Relaxed structures: Fm-3m PbSe(100) on Fm-3m SrSe(100)

1 cell of PbSe(100) on 1 of SrSe(100), with [01-1] along [011]; the film is strained by +1.7% and +1.7% in the plane and −0.3% along its normal. The learned potential PET-MAD placed the film on the substrate, for up to three pairs of terminations. DFT then relaxed up to 6 Å on each side of the interface, with the rest of the substrate held and the rest of the film rigid, and the same atoms of each slab alone.

The interface (8 Pb, 14 Se and 6 Sr atoms), relaxed in r2SCAN+rVV10:
28
Lattice="4.4203 0 0 0 4.4203 0 0 0 53.76" pbc="T T F"
Se 0.001 0.004 6.81
Sr 2.212 2.214 6.892
Sr 0.005 0.005 9.929
Se 2.211 2.214 9.954
Se 0 0 13.065
Sr 2.21 2.21 13.065
Sr 0 0 16.191
Se 2.21 2.21 16.191
Sr 2.209 2.208 19.302
Se 4.418 4.42 19.315
Se 2.208 2.207 22.421
Sr 4.419 4.416 22.441
Pb 2.201 2.218 25.513
Se 0.011 4.399 25.524
Pb 4.407 0.008 28.58
Se 2.218 2.198 28.577
Pb 2.204 2.207 31.65
Se 4.414 4.417 31.65
Se 2.204 2.207 34.714
Pb 4.414 4.417 34.714
Pb 2.204 2.207 37.778
Se 4.414 4.417 37.778
Se 2.204 2.207 40.842
Pb 4.414 4.417 40.842
Se 4.405 4.405 44.032
Pb 2.199 2.202 44.07
Pb 4.407 0.004 46.89
Se 2.197 2.199 46.95

The strained slab of Fm-3m PbSe(100) alone (8 Pb and 8 Se atoms), relaxed in r2SCAN+rVV10:
16
Lattice="4.4203 0 0 0 4.4203 0 0 0 34.56" pbc="T T F"
Pb 2.081 2.194 6.616
Se 0.083 4.381 6.587
Se 2.258 2.194 9.482
Pb 0.013 4.417 9.47
Pb 2.204 2.207 12.674
Se 4.414 4.417 12.674
Se 2.204 2.207 15.738
Pb 4.414 4.417 15.738
Pb 2.204 2.207 18.802
Se 4.414 4.417 18.802
Se 2.204 2.207 21.866
Pb 4.414 4.417 21.866
Pb 2.199 2.202 25.093
Se 4.405 4.405 25.056
Pb 4.407 0.004 27.913
Se 2.197 2.199 27.974
